Relaxed structures from a DFT study of Hf(NMe2)4 adsorbed on fluorinated monoclinic HfO2(001), with 7.6 bridging F per nm²

They can include metastable forms and reference structures, such as a clean host or a free molecule. Learned potentials proposed many of the starting structures, and made any amorphous part.

A slab (C8F16H24Hf33N4O56), relaxed in r2SCAN+rVV10 with the first 28 atoms held:
141
Lattice="10.179 0 0 0 10.3684 0 0 0 34" pbc="T T F"
F 4.031 1.17 5
F 9.121 1.17 5
F 4.032 6.354 5
F 9.121 6.354 5
O 4.256 3.743 5.235
O 9.346 3.743 5.235
O 4.256 8.927 5.235
O 9.346 8.927 5.235
F 1.398 0.967 5.609
F 6.487 0.967 5.609
F 1.398 6.151 5.609
F 6.488 6.151 5.609
Hf 3.034 4.912 6.149
Hf 8.123 4.912 6.149
Hf 3.034 10.096 6.149
Hf 8.123 10.096 6.149
Hf 0.001 2.387 6.374
Hf 5.09 2.387 6.374
Hf 0.001 7.572 6.374
Hf 5.09 7.572 6.374
O 1.676 3.53 6.748
O 6.765 3.53 6.748
O 1.676 8.714 6.748
O 6.765 8.714 6.748
O 3.606 1.24 7.465
O 8.695 1.24 7.466
O 3.606 6.424 7.466
O 8.695 6.424 7.465
O 4.038 3.888 7.763
O 9.128 3.888 7.762
O 4.038 9.073 7.775
O 9.126 9.074 7.78
O 0.848 1.6 8.274
O 5.942 1.597 8.268
O 0.851 6.786 8.261
O 5.941 6.786 8.26
Hf 2.464 2.771 8.659
Hf 7.554 2.769 8.659
Hf 2.454 7.967 8.67
Hf 7.545 7.962 8.67
Hf 4.721 0.219 9.12
Hf 9.81 0.22 9.13
Hf 4.699 5.413 9.104
Hf 9.792 5.411 9.101
O 1.263 4.214 9.439
O 6.353 4.215 9.434
O 1.286 9.416 9.46
O 6.377 9.411 9.463
O 8.227 6.508 10.045
O 3.145 1.319 10.057
O 8.227 1.321 10.073
O 3.134 6.513 10.051
O 3.603 3.839 10.325
O 8.697 3.836 10.323
O 3.629 9.037 10.358
O 8.715 9.036 10.374
O 0.392 6.134 10.935
O 5.481 6.137 10.932
O 0.384 0.929 10.989
O 5.481 0.929 10.978
Hf 2.04 4.938 11.267
Hf 7.131 4.946 11.255
Hf 2.083 10.142 11.335
Hf 7.159 10.135 11.329
Hf 4.247 2.371 11.723
Hf 9.352 2.385 11.73
Hf 4.3 7.598 11.727
Hf 9.412 7.594 11.733
O 0.781 3.57 12.116
O 5.882 3.559 12.106
O 0.887 8.702 12.096
O 5.973 8.694 12.101
O 2.661 1.324 12.638
O 2.727 6.468 12.621
O 7.831 6.461 12.612
O 7.758 1.309 12.686
O 3.138 3.936 12.885
O 8.224 3.938 12.876
O 3.22 9.141 12.983
O 8.294 9.132 13.008
O 0.021 6.799 13.63
O 5.103 6.772 13.609
O 4.986 1.696 13.659
O 10.061 1.699 13.699
Hf 6.707 2.762 13.92
Hf 1.648 2.743 13.968
Hf 1.728 7.933 13.978
Hf 6.785 7.872 13.956
Hf 3.726 5.423 14.214
Hf 8.857 5.409 14.205
Hf 8.857 0.265 14.429
Hf 3.782 0.29 14.523
F 0.297 9.331 14.632
F 5.417 4.263 14.729
F 5.361 9.213 14.715
F 0.3 4.216 14.787
O 7.252 1.301 15.215
O 2.304 1.362 15.171
O 2.536 6.579 15.174
O 7.65 6.55 15.162
F 2.753 3.94 15.341
F 7.87 3.866 15.323
F 2.674 9.113 15.439
F 7.665 9.114 15.453
H 5.186 2.778 16.405
H 9.372 2.513 16.527
N 9.213 0.4 16.643
N 4.718 0.698 16.608
H 5.486 7.907 16.75
H 0.731 1.665 16.784
H 3.497 2.437 16.768
C 9.846 1.672 17.035
C 4.52 2.123 16.968
H 0.817 9.666 16.998
Hf 6.957 0.32 17.116
H 9.5 8.713 17.065
C 9.946 9.679 17.306
H 3.938 9.254 17.439
H 7.549 3.262 17.462
H 6.75 6.903 17.472
H 2.871 0.287 17.581
C 3.915 10.325 17.616
C 6.051 7.725 17.668
H 4.727 2.279 18.029
H 9.752 1.833 18.116
N 6.738 8.922 18.108
H 5.328 7.388 18.426
H 9.92 9.808 18.395
C 7.296 3.027 18.495
H 4.293 0.152 18.627
N 7.003 1.614 18.672
H 6.426 3.643 18.768
H 8.135 3.348 19.129
H 8.213 7.828 19.157
C 7.487 8.639 19.319
H 8.044 9.513 19.659
C 6.561 1.371 20.033
H 6.822 8.325 20.137
H 6.238 0.34 20.168
H 5.712 2.023 20.285
H 7.357 1.585 20.761

A slab (C8F16H24Hf33N4O56), relaxed in r2SCAN+rVV10 with the first 28 atoms held:
141
Lattice="10.179 0 0 0 10.3684 0 0 0 34" pbc="T T F"
F 4.031 1.17 5
F 9.121 1.17 5
F 4.032 6.354 5
F 9.121 6.354 5
O 4.256 3.743 5.235
O 9.346 3.743 5.235
O 4.256 8.927 5.235
O 9.346 8.927 5.235
F 1.398 0.967 5.609
F 6.487 0.967 5.609
F 1.398 6.151 5.609
F 6.488 6.151 5.609
Hf 3.034 4.912 6.149
Hf 8.123 4.912 6.149
Hf 3.034 10.096 6.149
Hf 8.123 10.096 6.149
Hf 0.001 2.387 6.374
Hf 5.09 2.387 6.374
Hf 0.001 7.572 6.374
Hf 5.09 7.572 6.374
O 1.676 3.53 6.748
O 6.765 3.53 6.748
O 1.676 8.714 6.748
O 6.765 8.714 6.748
O 3.606 1.24 7.465
O 8.695 1.24 7.466
O 3.606 6.424 7.466
O 8.695 6.424 7.465
O 4.039 3.888 7.763
O 9.128 3.888 7.762
O 4.039 9.073 7.776
O 9.126 9.074 7.78
O 0.848 1.601 8.274
O 5.943 1.596 8.268
O 0.852 6.787 8.261
O 5.941 6.786 8.259
Hf 2.464 2.772 8.659
Hf 7.554 2.77 8.659
Hf 2.454 7.968 8.671
Hf 7.545 7.963 8.67
Hf 4.722 0.219 9.121
Hf 9.81 0.22 9.13
Hf 4.699 5.414 9.104
Hf 9.792 5.412 9.101
O 1.264 4.215 9.439
O 6.353 4.216 9.435
O 1.286 9.416 9.46
O 6.377 9.41 9.465
O 8.227 6.509 10.045
O 3.146 1.319 10.056
O 8.227 1.322 10.073
O 3.134 6.513 10.051
O 3.604 3.84 10.325
O 8.697 3.838 10.323
O 3.63 9.038 10.359
O 8.716 9.037 10.375
O 0.392 6.135 10.935
O 5.483 6.14 10.931
O 0.385 0.93 10.989
O 5.482 0.931 10.977
Hf 2.04 4.94 11.267
Hf 7.131 4.948 11.254
Hf 2.084 10.143 11.335
Hf 7.159 10.136 11.329
Hf 4.247 2.372 11.723
Hf 9.353 2.386 11.729
Hf 4.301 7.6 11.729
Hf 9.413 7.595 11.734
O 0.782 3.57 12.115
O 5.881 3.562 12.106
O 0.887 8.703 12.097
O 5.971 8.698 12.106
O 2.662 1.326 12.636
O 2.729 6.469 12.621
O 7.831 6.463 12.613
O 7.759 1.311 12.685
O 3.139 3.938 12.885
O 8.225 3.94 12.875
O 3.221 9.142 12.985
O 8.293 9.133 13.009
O 0.022 6.801 13.629
O 5.106 6.771 13.608
O 4.987 1.695 13.659
O 10.063 1.701 13.698
Hf 6.707 2.765 13.919
Hf 1.65 2.743 13.967
Hf 1.729 7.935 13.979
Hf 6.786 7.875 13.96
Hf 3.727 5.423 14.214
Hf 8.857 5.412 14.204
Hf 8.857 0.269 14.428
Hf 3.785 0.289 14.526
F 0.295 9.332 14.632
F 5.418 4.262 14.732
F 5.357 9.204 14.726
F 0.302 4.218 14.784
O 7.253 1.306 15.214
O 2.305 1.359 15.169
O 2.537 6.579 15.174
O 7.652 6.553 15.163
F 2.756 3.938 15.341
F 7.87 3.87 15.321
F 2.672 9.113 15.44
F 7.667 9.12 15.458
H 5.152 2.781 16.407
H 9.365 2.533 16.517
N 9.22 0.419 16.641
N 4.721 0.693 16.611
H 0.729 1.696 16.778
H 3.473 2.411 16.791
H 5.546 7.9 16.785
C 9.844 1.697 17.029
C 4.504 2.114 16.977
H 0.834 9.698 16.983
Hf 6.968 0.34 17.122
H 9.523 8.736 17.073
C 9.967 9.706 17.303
H 7.542 3.29 17.446
H 3.97 9.233 17.432
H 6.827 6.925 17.515
H 2.883 0.25 17.588
C 3.932 10.303 17.617
C 6.114 7.737 17.705
H 4.723 2.272 18.037
H 9.749 1.862 18.109
N 6.78 8.95 18.133
H 9.952 9.842 18.391
C 7.288 3.062 18.48
H 5.397 7.394 18.466
H 4.311 0.129 18.628
N 7.005 1.648 18.667
H 6.412 3.673 18.745
H 8.122 3.393 19.114
H 8.268 7.89 19.196
C 7.532 8.693 19.347
H 8.078 9.579 19.676
C 6.562 1.413 20.029
H 6.249 0.38 20.172
H 6.871 8.382 20.17
H 5.706 2.058 20.273
H 7.354 1.641 20.758

A slab (C8F16H24Hf33N4O56), relaxed in r2SCAN+rVV10 with the first 28 atoms held:
141
Lattice="10.179 0 0 0 10.3684 0 0 0 34" pbc="T T F"
F 4.031 1.17 5
F 9.121 1.17 5
F 4.032 6.354 5
F 9.121 6.354 5
O 4.256 3.743 5.235
O 9.346 3.743 5.235
O 4.256 8.927 5.235
O 9.346 8.927 5.235
F 1.398 0.967 5.609
F 6.487 0.967 5.609
F 1.398 6.151 5.609
F 6.488 6.151 5.609
Hf 3.034 4.912 6.149
Hf 8.123 4.912 6.149
Hf 3.034 10.096 6.149
Hf 8.123 10.096 6.149
Hf 0.001 2.387 6.374
Hf 5.09 2.387 6.374
Hf 0.001 7.572 6.374
Hf 5.09 7.572 6.374
O 1.676 3.53 6.748
O 6.765 3.53 6.748
O 1.676 8.714 6.748
O 6.765 8.714 6.748
O 3.606 1.24 7.465
O 8.695 1.24 7.466
O 3.606 6.424 7.466
O 8.695 6.424 7.465
O 4.039 3.888 7.762
O 9.128 3.887 7.763
O 4.035 9.074 7.783
O 9.128 9.073 7.775
O 0.855 1.594 8.266
O 5.938 1.599 8.274
O 0.853 6.784 8.256
O 5.942 6.786 8.26
Hf 2.465 2.769 8.659
Hf 7.553 2.772 8.659
Hf 2.453 7.962 8.672
Hf 7.543 7.967 8.671
Hf 4.721 0.22 9.131
Hf 9.812 0.219 9.12
Hf 4.703 5.412 9.101
Hf 9.789 5.414 9.102
O 1.262 4.214 9.436
O 6.353 4.216 9.439
O 1.285 9.406 9.471
O 6.373 9.413 9.462
O 3.138 6.51 10.046
O 3.139 1.321 10.071
O 8.237 1.319 10.054
O 8.224 6.512 10.05
O 3.607 3.839 10.321
O 8.693 3.84 10.326
O 3.623 9.039 10.386
O 8.719 9.036 10.359
O 0.398 6.147 10.925
O 5.481 6.137 10.936
O 0.396 0.936 10.973
O 5.477 0.931 10.986
Hf 7.129 4.939 11.268
Hf 2.042 4.951 11.253
Hf 2.066 10.137 11.335
Hf 7.173 10.141 11.335
Hf 4.266 2.386 11.725
Hf 9.336 2.371 11.721
Hf 4.321 7.593 11.739
Hf 9.39 7.597 11.729
O 0.787 3.571 12.11
O 5.875 3.567 12.113
O 0.872 8.709 12.122
O 5.971 8.708 12.104
O 7.754 1.325 12.63
O 2.737 6.464 12.614
O 7.819 6.467 12.62
O 2.673 1.313 12.68
O 3.138 3.941 12.869
O 8.228 3.935 12.887
O 3.192 9.13 13.033
O 8.311 9.138 12.983
O 0.022 6.756 13.603
O 5.109 6.797 13.628
O 4.979 1.695 13.692
O 10.085 1.685 13.652
Hf 1.619 2.768 13.91
Hf 6.744 2.738 13.967
Hf 1.685 7.884 13.976
Hf 6.817 7.931 13.978
Hf 3.763 5.413 14.201
Hf 8.817 5.417 14.218
Hf 3.775 0.273 14.434
Hf 8.884 0.279 14.522
F 5.371 9.312 14.644
F 0.318 4.239 14.754
F 5.393 4.221 14.77
F 0.247 9.165 14.764
O 2.172 1.32 15.208
O 7.403 1.346 15.159
O 2.557 6.561 15.164
O 7.621 6.57 15.172
F 2.775 3.882 15.311
F 7.851 3.923 15.346
F 7.75 9.108 15.43
F 2.558 9.147 15.516
H 9.94 2.793 16.387
H 4.188 2.582 16.503
N 4.156 0.463 16.619
N 9.815 0.674 16.607
H 5.79 1.816 16.661
C 4.742 1.769 16.972
C 9.482 2.052 17.04
H 8.404 2.219 17.006
H 5.981 9.825 17.018
Hf 1.901 0.405 17.129
H 2.725 7.57 17.14
H 4.543 8.796 17.061
H 1.642 3.466 17.34
C 4.927 9.786 17.307
H 9.295 9.115 17.372
H 8.018 10.342 17.509
C 9.097 10.168 17.568
H 4.713 1.926 18.056
H 9.825 2.228 18.064
H 1.376 7.038 18.136
C 2.243 7.717 18.099
C 2.018 3.245 18.337
N 1.837 9.094 18.302
H 2.991 3.75 18.433
H 4.86 9.914 18.395
H 9.397 0.031 18.595
N 2.149 1.816 18.569
H 2.933 7.394 18.893
H 1.335 3.706 19.065
C 1.208 9.184 19.613
H 0.324 8.532 19.669
H 0.886 10.199 19.848
C 2.762 1.592 19.867
H 3.039 0.548 20.002
H 3.674 2.196 19.976
H 1.901 8.862 20.404
H 2.089 1.88 20.687

The free adsorbate (C8H24HfN4), relaxed in r2SCAN+rVV10:
37
C8H24HfN4
Hf -0.007 -0.037 -0.014
C -0.099 0.722 3.038
N -0.198 1.125 1.654
C -0.51 2.534 1.527
H 0.695 1.269 3.568
H -1.038 0.906 3.584
H 0.122 -0.345 3.116
H -1.452 2.791 2.034
H -0.618 2.815 0.474
H 0.277 3.17 1.962
C -1.182 -2.999 0.137
N -0.184 -2.005 0.452
C 0.91 -2.548 1.233
H -1.628 -3.432 1.045
H -1.985 -2.557 -0.456
H -0.757 -3.833 -0.442
H 1.666 -1.777 1.434
H 1.421 -3.369 0.708
H 0.573 -2.936 2.205
C -2.805 0.559 -0.804
N -1.455 0.504 -1.33
C -1.391 0.929 -2.709
H -3.227 1.574 -0.859
H -2.825 0.255 0.249
H -3.486 -0.11 -1.352
H -1.755 1.96 -2.835
H -0.362 0.888 -3.071
H -2.006 0.29 -3.36
C 2.556 1.522 -0.802
N 1.796 0.294 -0.899
C 2.514 -0.724 -1.637
H 2.006 2.274 -0.231
H 3.523 1.366 -0.3
H 2.771 1.945 -1.795
H 1.935 -1.65 -1.683
H 2.72 -0.407 -2.67
H 3.485 -0.958 -1.172
